Relaxed structures from a DFT study of PtI4 (Pbca)

They can include metastable forms and reference structures, such as a clean host or a free molecule. Learned potentials proposed many of the starting structures, and made any amorphous part.

A crystal (PtI4), relaxed in rev-vdW-DF2:
{"group": "Pbca", "cell": {"a": 6.948, "b": 12.9, "c": 15.778}, "sites": [["I", "8c", 0.0658, 0.2077, 0.4336], ["I", "8c", 0.089, 0.2131, 0.192], ["I", "8c", 0.2279, 0.0526, 0.8173], ["I", "8c", 0.2477, 0.5456, 0.5725], ["Pt", "8c", 0.0889, 0.6705, 0.6887]]}
